Relaxed surfaces of LiTi4N4 (I4/m)

Miller indices refer to the conventional cell with roughly a = 6.8 Å, c = 4.2 Å. A slab's termination, or an adsorbate's site, needn't be the most stable one. Unless it was free, the lattice is the bulk crystal's, which may come from another functional.

A (001) slab with F added as an adsorbate (1 F, 5 Li, 20 N and 20 Ti atoms), relaxed in r2SCAN with the first 27 atoms held:
46
Lattice="6.7594 0 0 0 6.7594 0 0 0 22.9875" pbc="T T F"
Li 0 0 6.013
N 4.614 0.77 6.046
N 0.77 2.146 6.046
N 5.99 4.614 6.046
N 2.146 5.99 6.046
Ti 2.547 1.173 6.205
Ti 5.587 2.547 6.205
Ti 1.173 4.212 6.205
Ti 4.212 5.587 6.205
Ti 4.625 0.786 8.207
N 2.657 1.313 8.152
Ti 0.786 2.135 8.207
N 5.447 2.657 8.152
Li 3.38 3.38 8.19
N 1.313 4.102 8.152
Ti 5.974 4.625 8.207
N 4.102 5.447 8.152
Ti 2.135 5.974 8.207
Li 0 0 10.244
N 4.703 0.698 10.244
Ti 2.572 1.236 10.244
N 0.698 2.057 10.244
Ti 5.523 2.572 10.244
Ti 1.236 4.187 10.244
N 6.061 4.703 10.244
Ti 4.187 5.523 10.244
N 2.057 6.061 10.244
Ti 4.628 0.779 12.287
N 2.665 1.326 12.329
Ti 0.779 2.132 12.287
N 5.433 2.665 12.329
Li 3.379 3.379 12.285
N 1.326 4.095 12.329
Ti 5.98 4.627 12.287
N 4.095 5.434 12.33
Ti 2.132 5.981 12.287
Ti 2.557 1.161 14.273
Ti 5.6 2.557 14.274
Ti 1.161 4.204 14.273
Ti 4.204 5.601 14.274
Li 0.001 0 14.481
N 4.623 0.748 14.454
N 0.748 2.136 14.454
N 6.011 4.622 14.455
N 2.137 6.013 14.454
F 3.381 3.382 14.562

A (001) slab (5 Li, 20 N and 20 Ti atoms), relaxed in r2SCAN with the first 27 atoms held:
45
Lattice="6.7594 0 0 0 6.7594 0 0 0 22.9875" pbc="T T F"
Li 0 0 6.013
N 4.614 0.77 6.046
N 0.77 2.146 6.046
N 5.99 4.614 6.046
N 2.146 5.99 6.046
Ti 2.547 1.173 6.205
Ti 5.587 2.547 6.205
Ti 1.173 4.212 6.205
Ti 4.212 5.587 6.205
Ti 4.625 0.786 8.207
N 2.657 1.313 8.152
Ti 0.786 2.135 8.207
N 5.447 2.657 8.152
Li 3.38 3.38 8.19
N 1.313 4.102 8.152
Ti 5.974 4.625 8.207
N 4.102 5.447 8.152
Ti 2.135 5.974 8.207
Li 0 0 10.244
N 4.703 0.698 10.244
Ti 2.572 1.236 10.244
N 0.698 2.057 10.244
Ti 5.523 2.572 10.244
Ti 1.236 4.187 10.244
N 6.061 4.703 10.244
Ti 4.187 5.523 10.244
N 2.057 6.061 10.244
Ti 4.624 0.787 12.281
N 2.657 1.312 12.335
Ti 0.788 2.135 12.281
N 5.447 2.658 12.334
Li 3.382 3.383 12.294
N 1.312 4.102 12.335
Ti 5.972 4.625 12.281
N 4.102 5.446 12.334
Ti 2.135 5.972 12.281
Ti 2.548 1.172 14.282
Ti 5.586 2.548 14.282
Ti 1.172 4.211 14.282
Ti 4.211 5.586 14.282
N 4.61 0.77 14.442
N 0.77 2.149 14.442
N 5.988 4.611 14.442
N 2.148 5.988 14.442
Li 0 0.001 14.472
